Relaxed point defects in YBiO3 (R3c)

Each is one defect in a periodic cell, named by the atoms that it adds and removes. Nearby atoms may have rearranged, and its site needn't be the most stable one. Unless it was free, the lattice is the bulk crystal's, which may come from another functional.

One interstitial Cl atom (Bi12ClO36Y12, charge -1), loosely relaxed in r2SCAN:
61
Lattice="6.0547 -6.9914 -5.0092 -3.0274 8.7393 -5.0092 6.0547 6.9914 5.0092" pbc="T T T"
O 2.334 3.375 -8.547
Cl 5.125 4.074 -7.017
Bi 3.046 1.715 -6.878
O 4.241 -0.114 -6.082
O 1.549 4.787 -5.874
O 3.659 6.694 -5.946
O 6.783 1.456 -5.759
O 7.496 4.984 -5.695
O 3.808 3.071 -4.704
Y 6.133 3.364 -4.726
Bi 6.379 -0.153 -4.282
Bi 2.976 5.015 -4.21
O 7.596 -2.448 -3.668
O -1.365 8.49 -3.604
O 8.501 -0.014 -3.498
O 2.406 10.257 -3.452
O 4.479 -1.904 -3.388
O 2.318 -0.14 -3.443
O -0.545 5.032 -3.363
O 1.957 7.521 -3.398
O 8.032 7.466 -3.414
O 4.662 8.448 -3.42
O 1.631 3.373 -3.28
O 7.845 3.483 -3.181
O 5.408 4.917 -3.192
O 5.556 1.895 -3.025
Y 3.264 1.831 -2.841
Y 5.838 -3.382 -2.64
Y 6.038 6.927 -2.555
Y 9.153 1.854 -2.477
Y -0.035 7.035 -2.546
Y 2.892 12.205 -2.512
Bi 8.873 -1.722 -1.992
Bi 2.773 -1.653 -1.913
Bi 3.004 8.744 -1.898
Bi 0.092 3.536 -1.779
Bi 6.167 3.436 -1.57
O 1.387 1.479 -1.084
O 3.713 3.261 -1.101
O 1.109 5.706 -1.077
O 4.052 0.334 -1.037
O 3.533 13.875 -1.016
O 9.978 0.438 -0.859
O 7.065 5.75 -0.869
O 4.417 6.833 -0.9
O 4.096 11.016 -0.879
O 7.448 1.496 -0.846
O 9.702 3.282 -0.772
O 6.76 8.502 -0.806
Y 3.104 5.2 -0.217
Y 6.059 -0.102 -0.081
Y 12.028 0.077 -0.101
Y 9.084 5.293 -0.096
Y 6.033 10.487 0.003
Bi 3.023 1.575 0.396
Bi 9.05 1.738 0.717
Bi 6.083 7.014 0.671
Bi 3.046 12.336 0.682
O 4.449 4.815 1.526
O 7.877 4.036 1.555
O 5.116 9.187 1.683

One interstitial Cl atom (Bi12ClO36Y12, charge +1), loosely relaxed in r2SCAN:
61
Lattice="6.0547 -6.9914 -5.0092 -3.0274 8.7393 -5.0092 6.0547 6.9914 5.0092" pbc="T T T"
Y 3.032 1.736 -9.925
O 2.172 3.167 -8.178
Y 2.826 5.213 -7.339
Bi 2.987 1.676 -6.743
O 7.377 5.004 -5.885
O 4.496 -0.328 -5.829
O 6.7 1.516 -5.85
O 3.897 3.839 -5.757
O 1.279 5.16 -5.761
O 3.746 6.617 -5.743
Y 3.188 8.594 -5.08
Y 3.023 -1.756 -4.983
Y 6.008 3.457 -5.018
Bi 6.156 -0.08 -4.352
Bi 9.014 5.219 -4.343
Bi 3.036 5.189 -4.183
O -0.665 5.077 -3.453
O 2.56 10.283 -3.495
O 7.619 -2.532 -3.377
O 2.287 -0.171 -3.372
O 8.651 -0.153 -3.439
O 1.644 3.258 -3.392
O 7.69 3.287 -3.421
O 1.976 7.553 -3.395
O 4.724 8.477 -3.375
O 4.575 -1.949 -3.253
O 5.076 2.115 -3.336
O 5.334 4.951 -3.316
O 8.09 7.333 -3.332
O -1.413 8.557 -3.29
Y 9.093 1.804 -2.579
Y 3.038 1.748 -2.516
Y 6.065 6.91 -2.52
Y -0.008 7.016 -2.529
Bi -0.099 3.59 -1.964
Bi 2.95 -1.737 -1.773
Bi 9.206 -1.571 -1.792
Bi 6.074 3.39 -1.799
Bi 3.087 8.675 -1.814
O 7.479 1.439 -0.954
O 1.119 5.725 -0.97
O 4.177 0.318 -0.943
O 10.123 0.402 -0.883
O 9.708 3.276 -0.864
O 4.377 6.794 -0.936
O 4.013 10.918 -0.905
O 3.539 13.792 -0.865
O 1.405 1.479 -0.842
O 3.857 3.144 -0.797
O 7.047 5.686 -0.812
O 6.686 8.49 -0.841
Y 3.102 5.24 -0.078
Y 6.029 10.499 -0.102
Cl 1.319 3.066 0.494
Bi 3.501 1.476 0.724
Bi 9.051 1.745 0.67
Bi 6.103 7.03 0.697
O 5.022 9.232 1.545
O 4.561 4.881 1.639
O 8.071 3.916 1.668
Y 6.063 3.493 2.498

One interstitial Cl atom (Bi12ClO36Y12, atomic moments summing to 0.9 μB), loosely relaxed in r2SCAN:
61
Lattice="6.0547 -6.9914 -5.0092 -3.0274 8.7393 -5.0092 6.0547 6.9914 5.0092" pbc="T T T"
Y 3.053 1.708 -9.854
O 4.582 1.649 -8.15
O 2.046 3.11 -7.946
Y 3.018 5.209 -7.403
Bi 2.943 1.662 -6.604
O 4.512 -0.292 -5.863
O 7.417 4.985 -5.909
O 1.417 5.151 -5.758
O 3.904 3.814 -5.745
O 3.81 6.668 -5.745
Y 6.003 3.464 -5.075
Y 3.016 -1.745 -4.978
Y 3.24 8.689 -5.033
Cl 6.558 -4.319 -4.915
Bi 9.034 5.213 -4.327
Bi 5.994 -0.14 -4.227
Bi 2.991 5.249 -4.221
O -0.68 5.305 -3.624
O 2.498 -0.123 -3.497
O 4.936 8.628 -3.45
O 4.98 2.165 -3.429
O 7.615 3.151 -3.392
O 5.467 4.991 -3.376
O 2.071 7.485 -3.396
O 2.497 10.254 -3.395
O 4.812 -1.853 -3.342
O 8.453 -0.285 -3.299
O 1.476 3.305 -3.345
O 8.119 7.278 -3.284
O 8.2 -3.094 -3.084
Y 2.966 1.812 -2.583
Y 9.067 1.702 -2.516
Y 6.06 6.936 -2.503
Y 0.018 7.153 -2.492
Bi -0.329 3.836 -2.083
Bi 6.046 3.394 -1.88
Bi 2.968 8.795 -1.759
Bi 9.199 -1.828 -1.72
Bi 2.923 -1.42 -1.737
O 9.79 3.51 -1.141
O 4.428 0.519 -1.024
O 1.87 0.566 -0.965
O 0.824 8.627 -0.983
O 7.517 1.594 -0.858
O 0.978 5.649 -0.898
O 4.014 10.906 -0.934
O 10.186 0.59 -0.764
O 3.53 3.194 -0.846
O 7.037 5.669 -0.795
O 4.379 6.672 -0.839
O 6.614 8.483 -0.834
O 3.584 13.737 -0.795
Y 6.06 10.527 -0.196
Y 2.974 5.157 0.083
Bi 3.263 1.544 0.581
Bi 5.994 6.938 0.677
Bi 9.118 1.663 0.792
O 4.907 9.376 1.503
O 4.712 4.998 1.628
O 8.1 4.09 1.715
Y 6.126 3.514 2.467

One interstitial Zn atom (Bi12O36Y12Zn, charge +2), loosely relaxed in r2SCAN:
61
Lattice="6.0547 -6.9914 -5.0092 -3.0274 8.7393 -5.0092 6.0547 6.9914 5.0092" pbc="T T T"
O 2.516 3.528 -8.565
Y 2.942 5.397 -7.266
Bi 3.147 1.676 -6.8
O 4.332 -0.133 -5.9
O 6.647 1.561 -5.875
O 7.436 5.032 -5.882
O 1.314 5.172 -5.759
O 3.954 3.927 -5.749
O 3.802 6.733 -5.693
Y 0.03 3.503 -5.092
Y 3.01 -1.715 -4.995
Y 6.027 3.516 -5.024
Y 3.204 8.703 -4.993
Bi 6.068 0.036 -4.341
Bi 3.073 5.216 -4.161
O 7.818 -3.08 -3.549
O 2.486 10.331 -3.465
O 2.31 -0.197 -3.372
O 8.418 -0.235 -3.387
O 5.044 2.179 -3.352
O 1.628 3.298 -3.364
O 7.693 3.267 -3.396
O -0.661 5.08 -3.399
O -1.378 8.538 -3.367
O 4.646 -1.868 -3.294
O 5.387 5.028 -3.317
O 2.05 7.511 -3.343
O 8.083 7.487 -3.322
O 4.722 8.584 -3.272
Y 9.074 1.735 -2.551
Y 3.007 1.757 -2.525
Y 0.04 7.046 -2.54
Y 6.081 7 -2.485
Bi -0.105 3.607 -1.961
Bi 3.009 -1.707 -1.781
Bi 9.19 -1.648 -1.79
Bi 6.056 3.47 -1.829
Bi 3.106 8.678 -1.752
O 10.118 0.299 -0.966
O 4.188 0.399 -0.883
O 1.413 1.376 -0.915
O 7.53 1.543 -0.85
O 9.732 3.313 -0.894
O 0.989 5.725 -0.913
O 4.344 6.833 -0.879
O 4.032 10.9 -0.865
O 3.675 13.705 -0.869
O 3.713 3.219 -0.81
O 7.024 5.681 -0.801
O 6.725 8.499 -0.806
Y 3 5.234 -0.03
Y 3.028 15.593 -0.024
Zn 0.89 2.609 0.402
Bi 3.485 1.632 0.733
Bi 9.14 1.845 0.673
Bi 6.07 7.022 0.706
Bi 3.009 12.135 0.668
O 8.156 3.859 1.648
O 4.617 4.963 1.633
O 4.993 9.272 1.584
Y 6.103 3.515 2.485

One interstitial Zn atom (Bi12O36Y12Zn), loosely relaxed in r2SCAN:
61
Lattice="6.0547 -6.9914 -5.0092 -3.0274 8.7393 -5.0092 6.0547 6.9914 5.0092" pbc="T T T"
O 2.747 3.298 -8.544
Bi 3.012 1.653 -6.862
O 1.307 4.972 -5.963
O 4.303 -0.196 -5.931
O 6.622 1.548 -5.942
O 3.999 3.933 -5.901
O 7.422 5.087 -5.884
O 3.597 6.712 -5.81
Y 6.029 3.519 -5.126
Y 3.11 8.664 -4.925
Bi 5.938 0.07 -4.339
Bi 3.006 5.13 -4.308
O 4.919 2.237 -3.518
O 1.54 3.16 -3.457
O -1.506 8.304 -3.465
O 8.06 -2.942 -3.36
O 4.684 -1.962 -3.391
O 2.44 -0.276 -3.376
O 7.631 3.271 -3.418
O -0.701 4.957 -3.382
O 5.337 5.045 -3.43
O 7.969 7.45 -3.379
O 8.306 -0.148 -3.33
O 2.035 7.352 -3.321
O 4.705 8.488 -3.288
O 2.568 10.123 -3.138
Y -0.018 6.927 -2.563
Y 6.057 -3.462 -2.513
Y 2.94 1.714 -2.497
Y 8.985 1.765 -2.484
Y 6.023 6.954 -2.473
Y 3.071 12.239 -2.447
Bi 5.853 3.505 -1.913
Bi 3.088 -1.796 -1.815
Bi 9.033 -1.723 -1.788
Bi -0.033 3.334 -1.837
Bi 2.991 8.611 -1.683
O 3.449 3.627 -1.28
O 1.127 1.304 -1.085
O 9.992 0.403 -0.852
O 4.377 0.842 -0.908
O 6.714 8.475 -0.86
O 9.73 3.243 -0.832
O 7.02 5.588 -0.822
O 0.91 5.751 -0.833
O 4.444 6.748 -0.778
O 3.935 10.803 -0.77
O 3.798 13.598 -0.823
O 7.467 1.554 -0.706
Y 2.868 15.462 -0.174
Y 9.06 5.204 -0.019
Y 2.892 5.386 -0.004
Y 6.023 10.428 -0.048
Bi 3.976 2.408 0.631
Bi 9.093 1.704 0.714
Bi 6.075 6.965 0.737
Bi 3.048 12.095 0.762
Zn 1.674 1.445 0.88
O 4.951 9.128 1.654
O 8.144 3.895 1.751
O 4.694 5.212 1.822

One interstitial Zn atom (Bi12O36Y12Zn, charge +1, atomic moments summing to 0.8 μB), loosely relaxed in r2SCAN:
61
Lattice="6.0547 -6.9914 -5.0092 -3.0274 8.7393 -5.0092 6.0547 6.9914 5.0092" pbc="T T T"
O 2.554 3.372 -8.465
Y 2.848 5.354 -7.43
Bi 3.027 1.711 -6.783
O 4.306 -0.147 -5.889
O 6.656 1.537 -5.942
O 3.966 3.916 -5.874
O 7.43 5.021 -5.892
O 1.283 5.085 -5.814
O 3.711 6.691 -5.831
Y 6.028 3.487 -5.117
Y 3.155 8.617 -5.001
Bi 5.967 0.08 -4.36
Bi 3.025 5.13 -4.256
Bi 9.057 5.09 -4.23
O 7.867 -3.157 -3.463
O 4.944 2.188 -3.495
O 8.42 -0.284 -3.368
O 2.28 -0.222 -3.376
O 7.692 3.19 -3.448
O 1.588 3.28 -3.41
O 5.428 5.01 -3.431
O 2.023 7.406 -3.359
O 4.628 -1.831 -3.341
O -0.761 5.009 -3.347
O 8.064 7.454 -3.323
O 4.732 8.423 -3.342
O -1.442 8.61 -3.333
O 2.726 10.194 -3.264
Y -0.028 7.006 -2.578
Y 2.924 1.744 -2.524
Y 9.046 1.671 -2.518
Y 6.078 6.927 -2.503
Y 3.128 12.227 -2.404
Bi 9.037 -1.881 -1.88
Bi 5.977 3.466 -1.944
Bi 2.995 -1.68 -1.783
Bi -0.069 3.442 -1.801
Bi 3.07 8.609 -1.771
O 3.576 3.541 -1.236
O 10.019 0.304 -0.854
O 4.3 0.663 -0.94
O 1.207 1.476 -0.934
O 0.898 5.741 -0.905
O 4.38 6.724 -0.883
O 7.481 1.484 -0.826
O 9.715 3.236 -0.841
O 7.028 5.596 -0.828
O 6.644 8.45 -0.787
O 3.745 13.681 -0.803
O 3.974 10.843 -0.749
Y 2.883 5.311 -0.092
Y 2.929 15.561 -0.069
Y 9.059 5.215 0.008
Y 6.026 10.457 0.017
Bi 4.009 2.229 0.566
Bi 9.071 1.673 0.667
Bi 6.026 6.935 0.682
Zn 1.482 1.838 1.017
O 4.568 4.758 1.569
O 5.012 9.139 1.684
O 8.165 3.929 1.762

One interstitial Li atom (Bi12LiO36Y12, charge +1), loosely relaxed in r2SCAN:
61
Lattice="6.0547 -6.9914 -5.0092 -3.0274 8.7393 -5.0092 6.0547 6.9914 5.0092" pbc="T T T"
O 2.589 3.448 -8.493
Y 2.951 5.341 -7.306
Bi 3.106 1.751 -6.882
O 4.367 -0.17 -5.875
O 6.672 1.519 -5.861
O 7.421 4.996 -5.895
O 3.982 3.918 -5.755
O 1.345 5.103 -5.759
O 3.759 6.729 -5.721
Y 6.038 3.476 -5.009
Y 3.141 8.702 -4.988
Li 6.925 -4.344 -4.522
Bi 6.047 -0.006 -4.329
Bi 3.058 5.196 -4.175
O 7.93 -3.085 -3.411
O 8.432 -0.249 -3.383
O 1.629 3.274 -3.362
O 7.696 3.261 -3.386
O -0.676 5.024 -3.37
O 8.064 7.511 -3.373
O -1.351 8.478 -3.386
O 2.421 10.273 -3.416
O 4.647 -1.924 -3.317
O 2.323 -0.209 -3.348
O 5.043 2.17 -3.332
O 5.406 5.015 -3.323
O 2.046 7.443 -3.32
O 4.702 8.555 -3.298
Y 3.002 1.744 -2.493
Y 9.063 1.714 -2.547
Y 0.022 6.982 -2.513
Y 6.08 6.996 -2.511
Bi 9.096 -1.787 -1.861
Bi -0.089 3.524 -1.916
Bi 2.979 -1.741 -1.808
Bi 6.061 3.47 -1.818
Bi 3.072 8.677 -1.775
O 4.134 0.4 -0.855
O 10.128 0.419 -0.904
O 9.714 3.303 -0.89
O 0.979 5.659 -0.865
O 4.357 6.797 -0.885
O 4.03 10.92 -0.856
O 3.65 13.726 -0.888
O 1.438 1.498 -0.828
O 7.501 1.514 -0.842
O 3.724 3.233 -0.817
O 7.044 5.685 -0.836
O 6.704 8.501 -0.831
Y 6.065 10.478 -0.055
Y 3.008 5.214 -0.032
Y 9.069 5.259 0.003
Bi 9.163 1.765 0.637
Bi 3.321 1.64 0.723
Bi 6.053 6.996 0.676
Bi 3.001 12.183 0.655
O 4.631 4.948 1.612
O 5.005 9.204 1.595
O 8.104 3.909 1.653
Y 6.078 3.48 2.467
Y 6.086 6.938 4.952

One interstitial Li atom (Bi12LiO36Y12, charge -1), loosely relaxed in r2SCAN:
61
Lattice="6.0547 -6.9914 -5.0092 -3.0274 8.7393 -5.0092 6.0547 6.9914 5.0092" pbc="T T T"
O 2.523 3.404 -8.507
Y 3.011 5.293 -6.964
Bi 3.141 1.821 -6.894
O 0.963 4.934 -6.344
O 4.249 3.6 -6.207
O 7.446 4.966 -5.856
O 4.424 -0.114 -5.834
O 6.793 1.512 -5.813
Y 3.031 -1.658 -5.037
Y 6.041 3.441 -5.001
Y 3.116 8.756 -4.982
Li 6.751 -4.223 -4.465
Bi 6.043 -0.133 -4.21
Bi 3.013 5.177 -3.47
O 8.021 7.392 -3.545
O 7.927 -3.075 -3.433
O 4.701 -1.952 -3.395
O 2.373 -0.178 -3.396
O 8.495 -0.191 -3.449
O 1.604 3.143 -3.416
O -0.488 5.077 -3.393
O 5.372 5.079 -3.384
O -1.4 8.375 -3.416
O 4.988 2.261 -3.278
O 7.665 3.339 -3.313
O 2.106 7.389 -3.297
O 4.703 8.604 -3.333
O 2.354 10.253 -3.326
Y 6.089 7.054 -2.566
Y 9.016 1.772 -2.509
Y 3.011 1.694 -2.417
Y 0.052 7.025 -2.424
Bi -0.087 3.509 -1.953
Bi 3.007 -1.86 -1.863
Bi 8.996 -1.722 -1.94
Bi 6.043 3.524 -1.776
Bi 3.087 8.761 -1.728
O 6.882 -1.567 -1.214
O 10.075 0.516 -0.886
O 9.733 3.363 -0.887
O 7.076 5.747 -0.894
O 4.404 6.806 -0.887
O 6.624 8.523 -0.883
O 4.008 10.912 -0.899
O 3.628 13.74 -0.945
O 4.07 0.385 -0.762
O 1.389 1.556 -0.756
O 7.425 1.663 -0.81
O 3.734 3.148 -0.711
O 0.897 5.63 -0.748
Y 3.031 5.193 -0.133
Y 6.044 10.488 -0.105
Bi 6.038 6.993 0.637
Bi 2.966 12.263 0.631
Bi 9.19 1.87 0.703
Bi 3.197 1.652 0.801
O 4.676 4.962 1.483
O 8.015 3.986 1.551
O 4.921 9.253 1.589
Y 6.022 3.503 2.438
Y 6.027 6.945 4.928

One interstitial Li atom (Bi12LiO36Y12, atomic moments summing to 0.8 μB), loosely relaxed in r2SCAN:
61
Lattice="6.0547 -6.9914 -5.0092 -3.0274 8.7393 -5.0092 6.0547 6.9914 5.0092" pbc="T T T"
O 2.52 3.429 -8.508
Y 2.986 5.322 -7.107
Bi 3.13 1.833 -6.879
O 1.063 5.072 -6.092
O 4.088 3.683 -6.018
O 3.886 6.983 -5.996
O 4.412 -0.13 -5.864
O 7.423 4.975 -5.869
O 6.742 1.522 -5.847
Y 3.023 -1.669 -5.027
Y 6.015 3.452 -5.015
Y 3.13 8.733 -4.996
Li 6.793 -4.265 -4.504
Bi 9.006 5.252 -4.364
Bi 6.051 -0.078 -4.278
Bi 3.038 5.212 -3.644
O 8.038 7.403 -3.517
O 7.912 -3.073 -3.439
O 4.686 -1.938 -3.375
O 2.33 -0.166 -3.427
O 8.465 -0.209 -3.412
O 1.65 3.279 -3.385
O -0.588 5.069 -3.376
O 5.327 5.06 -3.367
O -1.375 8.465 -3.409
O 2.372 10.236 -3.354
O 5.018 2.209 -3.297
O 7.658 3.317 -3.341
O 2.107 7.347 -3.325
O 4.702 8.597 -3.32
Y 6.092 7.041 -2.554
Y 3 1.703 -2.468
Y 9.041 1.76 -2.534
Y 0.028 7.029 -2.478
Bi 9.015 -1.741 -1.886
Bi -0.106 3.546 -1.926
Bi 2.997 -1.827 -1.835
Bi 6.052 3.477 -1.782
Bi 3.097 8.751 -1.74
O 10.083 0.483 -0.898
O 9.726 3.35 -0.899
O 7.064 5.719 -0.893
O 4.386 6.786 -0.905
O 6.652 8.523 -0.871
O 4.004 10.886 -0.894
O 3.64 13.723 -0.922
O 4.1 0.414 -0.807
O 1.407 1.534 -0.79
O 7.441 1.621 -0.838
O 3.705 3.209 -0.801
O 0.953 5.662 -0.828
Y 3.03 5.207 -0.066
Y 6.036 10.493 -0.089
Bi 6.053 6.978 0.642
Bi 3.223 1.668 0.745
Bi 9.177 1.84 0.669
O 4.669 4.948 1.521
O 8.048 3.955 1.587
O 4.975 9.244 1.602
Y 6.034 3.486 2.451
Y 6.045 6.937 4.932

One interstitial Al atom (AlBi12O36Y12, charge +3), loosely relaxed in r2SCAN:
61
Lattice="6.0547 -6.9914 -5.0092 -3.0274 8.7393 -5.0092 6.0547 6.9914 5.0092" pbc="T T T"
O 2.484 3.462 -8.576
O 4.62 1.946 -8.302
Bi 2.996 1.708 -6.683
O 4.279 -0.058 -5.924
O 6.648 1.546 -5.95
O 3.774 6.688 -5.886
O 3.904 3.902 -5.834
O 7.474 5.011 -5.85
O 1.286 5.125 -5.775
Y 6.001 3.488 -5.119
Y 8.895 8.479 -5.095
Y 3.2 8.613 -5.09
Y -0.01 3.495 -4.957
Bi 6.011 0.09 -4.365
Bi 9.023 4.983 -4.218
Bi 3.028 5.143 -4.241
Al 7.223 -5.155 -4.025
O 7.721 -3.511 -3.625
O 2.805 10.402 -3.574
O 7.743 3.161 -3.503
O 4.611 -1.748 -3.368
O 8.416 -0.398 -3.388
O 2.201 -0.173 -3.359
O 4.984 2.183 -3.441
O 5.462 4.977 -3.394
O 1.98 7.549 -3.406
O 4.718 8.451 -3.363
O 1.671 3.35 -3.312
O -0.721 5.024 -3.297
O 8.107 7.468 -3.291
Y 9.103 1.614 -2.587
Y -0.036 7.086 -2.592
Y 2.975 1.753 -2.459
Y 6.076 6.926 -2.509
Y 5.809 -3.308 -2.405
Y 3.149 12.261 -2.402
Bi 6.071 3.43 -1.901
Bi 9.094 -1.839 -1.801
Bi 2.96 -1.655 -1.759
Bi -0.09 3.561 -1.768
Bi 3.119 8.577 -1.802
O 9.988 0.152 -0.968
O 3.815 3.331 -0.956
O 4.27 6.762 -0.95
O 4.259 0.561 -0.896
O 7.525 1.473 -0.935
O 9.69 3.262 -0.901
O 0.916 5.746 -0.948
O 7.022 5.65 -0.825
O 6.65 8.459 -0.756
O 4.01 10.845 -0.763
O 3.8 13.718 -0.833
O 1.299 1.443 -0.729
Y 2.915 5.21 -0.081
Y 9.056 5.256 -0.012
Bi 9.01 1.791 0.647
Bi 3.869 1.958 0.725
Bi 6.068 6.973 0.71
O 4.476 4.579 1.57
O 8.199 3.904 1.704
O 5.088 9.144 1.702

One interstitial Al atom (AlBi12O36Y12, charge +1), loosely relaxed in r2SCAN:
61
Lattice="6.0547 -6.9914 -5.0092 -3.0274 8.7393 -5.0092 6.0547 6.9914 5.0092" pbc="T T T"
O 2.745 3.434 -8.571
Bi 3.059 1.787 -6.772
O 4.277 -0.07 -5.941
O 6.667 1.554 -5.924
O 4.03 3.949 -5.896
O 1.309 5.01 -5.901
O 7.484 5.141 -5.803
O 3.682 6.716 -5.797
Y 6.079 3.53 -5.099
Y 3.169 8.623 -4.925
Bi 5.952 0.103 -4.338
Bi 9.055 5.033 -4.182
Bi 3.094 5.123 -4.232
O 7.769 -3.39 -3.7
O 4.961 2.214 -3.489
O 7.804 3.232 -3.543
O 5.383 5.101 -3.485
O 4.626 -1.848 -3.41
O 2.288 -0.269 -3.359
O 8.337 -0.3 -3.368
O 1.552 3.206 -3.405
O -0.678 5.029 -3.33
O 2.078 7.384 -3.289
O 8.084 7.548 -3.32
O -1.347 8.832 -3.332
O 4.729 8.537 -3.241
O 2.598 10.158 -3.091
Y -0.007 7.07 -2.586
Y 2.93 1.723 -2.527
Y 9.029 1.677 -2.512
Y 6.082 6.991 -2.503
Y 5.92 -3.35 -2.442
Y 3.135 12.246 -2.382
Bi 9.11 -1.771 -1.796
Bi 3.064 -1.651 -1.753
Bi -0.07 3.5 -1.817
Bi 5.861 3.546 -1.841
Bi 3.038 8.605 -1.647
O 3.577 3.652 -1.42
O 10.047 0.128 -1.037
O 4.271 0.463 -1.005
O 9.708 3.25 -0.868
O 0.859 5.765 -0.908
O 3.838 13.757 -0.889
O 1.294 1.456 -0.813
O 7.01 5.622 -0.835
O 4.385 6.671 -0.848
O 6.644 8.443 -0.764
O 7.531 1.495 -0.745
O 3.983 10.875 -0.73
Y 2.83 5.258 -0.073
Y 2.9 15.534 -0.108
Y 9.047 5.252 -0.03
Y 6.044 10.464 0.001
Bi 4.156 2.247 0.462
Bi 5.995 6.952 0.692
Bi 9.022 1.847 0.751
Al 1.509 1.829 0.943
O 8.168 3.795 1.642
O 4.508 4.735 1.592
O 4.979 9.15 1.683

One interstitial Al atom (AlBi12O36Y12, charge +2, atomic moments summing to 0.8 μB), loosely relaxed in r2SCAN:
61
Lattice="6.0547 -6.9914 -5.0092 -3.0274 8.7393 -5.0092 6.0547 6.9914 5.0092" pbc="T T T"
O 2.651 3.441 -8.573
Bi 3.041 1.767 -6.742
O 4.275 -0.053 -5.937
O 6.668 1.565 -5.949
O 3.991 3.945 -5.898
O 1.32 5.043 -5.844
O 7.486 5.112 -5.814
O 3.712 6.715 -5.836
Y 6.047 3.524 -5.14
Y 8.932 8.513 -5.117
Y 3.185 8.629 -4.983
Bi 5.97 0.121 -4.358
Bi 3.037 5.135 -4.264
Bi 9.046 5.028 -4.178
O 7.78 -3.46 -3.684
O 4.953 2.228 -3.517
O 7.732 3.213 -3.48
O 4.631 -1.807 -3.394
O 8.348 -0.33 -3.368
O 2.27 -0.242 -3.352
O 1.589 3.274 -3.388
O 5.455 5.04 -3.438
O -0.708 5.029 -3.317
O 2.043 7.429 -3.349
O 8.116 7.507 -3.309
O 4.744 8.481 -3.296
O -1.368 8.871 -3.313
O 2.718 10.219 -3.222
Y -0.017 7.081 -2.596
Y 2.949 1.748 -2.52
Y 9.05 1.655 -2.518
Y 6.099 6.968 -2.504
Y 5.895 -3.326 -2.441
Y 3.145 12.256 -2.373
Bi 5.948 3.515 -1.919
Bi 9.101 -1.788 -1.798
Bi 3.028 -1.643 -1.771
Bi -0.071 3.525 -1.802
Bi 3.085 8.608 -1.73
O 3.625 3.551 -1.271
O 10.021 0.113 -1.02
O 4.311 0.589 -0.974
O 9.715 3.254 -0.861
O 0.873 5.768 -0.924
O 4.374 6.701 -0.871
O 1.305 1.434 -0.784
O 7.523 1.519 -0.778
O 7.024 5.615 -0.836
O 6.659 8.446 -0.759
O 3.844 13.723 -0.834
O 3.977 10.855 -0.725
Y 2.858 5.271 -0.088
Y 9.059 5.264 -0.023
Y 6.036 10.463 0.02
Bi 4.051 2.213 0.549
Bi 9.018 1.847 0.738
Bi 6.001 6.943 0.686
Al 1.373 1.808 0.957
O 4.505 4.694 1.583
O 8.198 3.836 1.691
O 5.008 9.153 1.693

One interstitial Mg atom (Bi12MgO36Y12, charge +2), loosely relaxed in r2SCAN:
61
Lattice="6.0547 -6.9914 -5.0092 -3.0274 8.7393 -5.0092 6.0547 6.9914 5.0092" pbc="T T T"
Y 3.068 1.778 -9.963
O 2.59 3.457 -8.371
O 4.648 1.655 -8.169
Mg 4.495 3.591 -7.817
Bi 2.884 1.528 -6.632
O 4.276 -0.145 -5.889
O 6.738 1.501 -5.893
O 4.13 3.917 -5.92
O 7.421 4.997 -5.895
O 3.659 6.74 -5.906
O 1.316 5.085 -5.82
Y 6.113 3.45 -4.974
Bi 5.999 0.049 -4.305
Bi 3.014 5.198 -4.349
Bi 9.045 5.173 -4.317
O 2.174 -0.141 -3.465
O 2.489 10.29 -3.499
O 4.514 -1.694 -3.407
O 8.386 -0.294 -3.351
O 5.059 2.149 -3.436
O 7.775 3.275 -3.36
O 1.654 3.352 -3.437
O 5.436 4.969 -3.353
O 2.003 7.419 -3.402
O 4.724 8.509 -3.396
O 7.905 -3.216 -3.281
O -0.728 4.977 -3.291
O 8.048 7.472 -3.278
Y 2.982 1.79 -2.691
Y 5.696 -3.195 -2.508
Y 9.11 1.671 -2.521
Y 5.993 6.937 -2.521
Y -0.023 6.984 -2.506
Y 3.018 12.21 -2.515
Bi 3.026 8.668 -1.86
Bi 9.03 -1.901 -1.849
Bi 2.757 -1.555 -1.831
Bi -0.062 3.49 -1.801
Bi 6.065 3.489 -1.832
O 4.319 0.533 -1.088
O 3.697 3.337 -1.009
O 1.595 1.311 -0.908
O 9.8 3.3 -0.863
O 0.874 5.631 -0.858
O 6.97 5.624 -0.873
O 4.251 6.768 -0.935
O 3.647 13.809 -0.869
O 10.158 0.452 -0.809
O 7.556 1.535 -0.843
O 6.613 8.453 -0.809
O 3.997 10.932 -0.817
Y 6.219 -0.041 -0.055
Y 2.916 5.236 -0.037
Y 9.008 5.215 -0.043
Y 6.017 10.482 0.004
Bi 3.45 1.735 0.402
Bi 9.146 1.709 0.669
Bi 5.953 6.957 0.689
O 4.531 4.828 1.575
O 5.072 9.121 1.645
O 8.052 4.015 1.689
